Relaxed structures: Ca2Mg2CuP3

One point defect at a time was put into Ca2Mg2CuP3: P vacancy (7-fold site); Ca vacancy; P-on-Cu antisite. The perfect cell has 48 atoms. Its lattice was held, and the atoms relaxed.

Ca2Mg2CuP3 (P63/mmc), relaxed in r2SCAN (VASP):
{"group": "P6_3/mmc", "cell": {"a": 4.142, "c": 21.794}, "sites": [["Ca", "4e", 0, 0, 0.1613], ["Cu", "2c", "1/3", "2/3", 0.25], ["Mg", "4f", "1/3", "2/3", 0.5429], ["P", "2d", "1/3", "2/3", 0.75], ["P", "4f", "1/3", "2/3", 0.0793]]}

Ca2Mg2CuP3 (P63/mmc), relaxed in PBEsol (VASP):
{"group": "P6_3/mmc", "cell": {"a": 4.121, "c": 21.526}, "sites": [["Ca", "4e", 0, 0, 0.1618], ["Cu", "2c", "1/3", "2/3", 0.25], ["Mg", "4f", "1/3", "2/3", 0.5432], ["P", "2d", "1/3", "2/3", 0.75], ["P", "4f", "1/3", "2/3", 0.081]]}

A neutral P vacancy (7-fold site) in Ca2Mg2CuP3 (P63/mmc), 48-atom cell, spin-polarized, relaxed in r2SCAN (VASP):
{"group": "P31m", "cell": {"a": 7.174, "c": 21.794}, "sites": [["Ca", "3c", 0, 0.3293, 0.3397], ["Ca", "3c", 0, 0.3333, 0.6612], ["Ca", "3c", 0, 0.334, 0.8376], ["Ca", "3c", 0, 0.3472, 0.1642], ["Cu", "1a", 0, 0, 0.244], ["Cu", "2b", "1/3", "2/3", 0.2523], ["Cu", "3c", 0, 0.6665, 0.7495], ["Mg", "1a", 0, 0, 0.5433], ["Mg", "1a", 0, 0, 0.9497], ["Mg", "2b", "1/3", "2/3", 0.5432], ["Mg", "2b", "1/3", "2/3", 0.9578], ["Mg", "3c", 0, 0.6659, 0.4577], ["Mg", "3c", 0, 0.6906, 0.0424], ["P", "1a", 0, 0, 0.4218], ["P", "1a", 0, 0, 0.7498], ["P", "2b", "1/3", "2/3", 0.0782], ["P", "2b", "1/3", "2/3", 0.421], ["P", "2b", "1/3", "2/3", 0.7493], ["P", "3c", 0, 0.6653, 0.9198], ["P", "3c", 0, 0.6666, 0.5796], ["P", "3c", 0, 0.6671, 0.2508]]}

A neutral P vacancy (7-fold site) in Ca2Mg2CuP3 (P63/mmc), 48-atom cell, spin-polarized, relaxed in PBEsol (VASP):
{"group": "P31m", "cell": {"a": 7.138, "c": 21.526}, "sites": [["Ca", "3c", 0, 0.3305, 0.6607], ["Ca", "3c", 0, 0.3332, 0.3384], ["Ca", "3c", 0, 0.3345, 0.1625], ["Ca", "3c", 0, 0.3497, 0.8359], ["Cu", "1a", 0, 0, 0.754], ["Cu", "2b", "1/3", "2/3", 0.7481], ["Cu", "3c", 0, "2/3", 0.2502], ["Mg", "1a", 0, 0, 0.0511], ["Mg", "1a", 0, 0, 0.4565], ["Mg", "2b", "1/3", "2/3", 0.0418], ["Mg", "2b", "1/3", "2/3", 0.4566], ["Mg", "3c", 0, 0.6661, 0.5428], ["Mg", "3c", 0, 0.6914, 0.9563], ["P", "1a", 0, 0, 0.2499], ["P", "1a", 0, 0, 0.5804], ["P", "2b", "1/3", "2/3", 0.2502], ["P", "2b", "1/3", "2/3", 0.5815], ["P", "2b", "1/3", "2/3", 0.92], ["P", "3c", 0, 0.6654, 0.081], ["P", "3c", 0, 0.6664, 0.4192], ["P", "3c", 0, 0.6689, 0.7505]]}

A neutral Ca vacancy in Ca2Mg2CuP3 (P63/mmc), 48-atom cell, spin-polarized, relaxed in r2SCAN (VASP):
{"group": "P31m", "cell": {"a": 7.174, "c": 21.794}, "sites": [["Ca", "1a", 0, 0, 0.3367], ["Ca", "1a", 0, 0, 0.6595], ["Ca", "1a", 0, 0, 0.8428], ["Ca", "2b", "1/3", "2/3", 0.1572], ["Ca", "2b", "1/3", "2/3", 0.3383], ["Ca", "2b", "1/3", "2/3", 0.6594], ["Ca", "2b", "1/3", "2/3", 0.8429], ["Cu", "3c", 0, 0.3335, 0.751], ["Cu", "3c", 0, 0.6738, 0.2458], ["Mg", "3c", 0, 0.3176, 0.0471], ["Mg", "3c", 0, 0.3333, 0.4562], ["Mg", "3c", 0, 0.6586, 0.9599], ["Mg", "3c", 0, 0.6668, 0.5418], ["P", "3c", 0, 0.3288, 0.9199], ["P", "3c", 0, 0.3334, 0.5794], ["P", "3c", 0, 0.3385, 0.2511], ["P", "3c", 0, 0.654, 0.0783], ["P", "3c", 0, 0.6665, 0.7496], ["P", "3c", 0, 0.667, 0.4212]]}

A neutral Ca vacancy in Ca2Mg2CuP3 (P63/mmc), 48-atom cell, spin-polarized, relaxed in PBEsol (VASP):
{"group": "P31m", "cell": {"a": 7.138, "c": 21.526}, "sites": [["Ca", "1a", 0, 0, 0.1581], ["Ca", "1a", 0, 0, 0.34], ["Ca", "1a", 0, 0, 0.6641], ["Ca", "2b", "1/3", "2/3", 0.1579], ["Ca", "2b", "1/3", "2/3", 0.34], ["Ca", "2b", "1/3", "2/3", 0.6624], ["Ca", "2b", "1/3", "2/3", 0.8417], ["Cu", "3c", 0, 0.3335, 0.249], ["Cu", "3c", 0, 0.6733, 0.7544], ["Mg", "3c", 0, 0.3171, 0.9525], ["Mg", "3c", 0, 0.3333, 0.5442], ["Mg", "3c", 0, 0.6582, 0.0403], ["Mg", "3c", 0, 0.6668, 0.458], ["P", "3c", 0, 0.3284, 0.0815], ["P", "3c", 0, 0.3334, 0.4189], ["P", "3c", 0, 0.3379, 0.7491], ["P", "3c", 0, 0.6538, 0.9197], ["P", "3c", 0, 0.6665, 0.2503], ["P", "3c", 0, 0.6671, 0.5806]]}

A neutral P-on-Cu antisite in Ca2Mg2CuP3 (P63/mmc), 48-atom cell, relaxed in r2SCAN (VASP):
{"group": "P-62m", "cell": {"a": 7.174, "c": 21.794}, "sites": [["Ca", "6i", 0, 0.3188, 0.0912], ["Ca", "6i", 0, 0.3335, 0.4121], ["Cu", "2c", "1/3", "2/3", 0], ["Cu", "3g", 0, 0.6666, 0.5], ["Mg", "2e", 0, 0, 0.2951], ["Mg", "4h", "1/3", "2/3", 0.2943], ["Mg", "6i", 0, 0.6639, 0.2091], ["P", "1a", 0, 0, 0], ["P", "1b", 0, 0, 0.5], ["P", "2d", "1/3", "2/3", 0.5], ["P", "2e", 0, 0, 0.1755], ["P", "3f", 0, 0.6368, 0], ["P", "4h", "1/3", "2/3", 0.1715], ["P", "6i", 0, 0.6658, 0.3308]]}

A neutral P-on-Cu antisite in Ca2Mg2CuP3 (P63/mmc), 48-atom cell, relaxed in PBEsol (VASP):
{"group": "P-62m", "cell": {"a": 7.138, "c": 21.526}, "sites": [["Ca", "6i", 0, 0.3189, 0.4092], ["Ca", "6i", 0, 0.3332, 0.0874], ["Cu", "2d", "1/3", "2/3", 0.5], ["Cu", "3f", 0, 0.6664, 0], ["Mg", "2e", 0, 0, 0.2046], ["Mg", "4h", "1/3", "2/3", 0.2054], ["Mg", "6i", 0, 0.6636, 0.2912], ["P", "1a", 0, 0, 0], ["P", "1b", 0, 0, 0.5], ["P", "2c", "1/3", "2/3", 0], ["P", "2e", 0, 0, 0.326], ["P", "3g", 0, 0.6401, 0.5], ["P", "4h", "1/3", "2/3", 0.3303], ["P", "6i", 0, 0.6658, 0.1675]]}
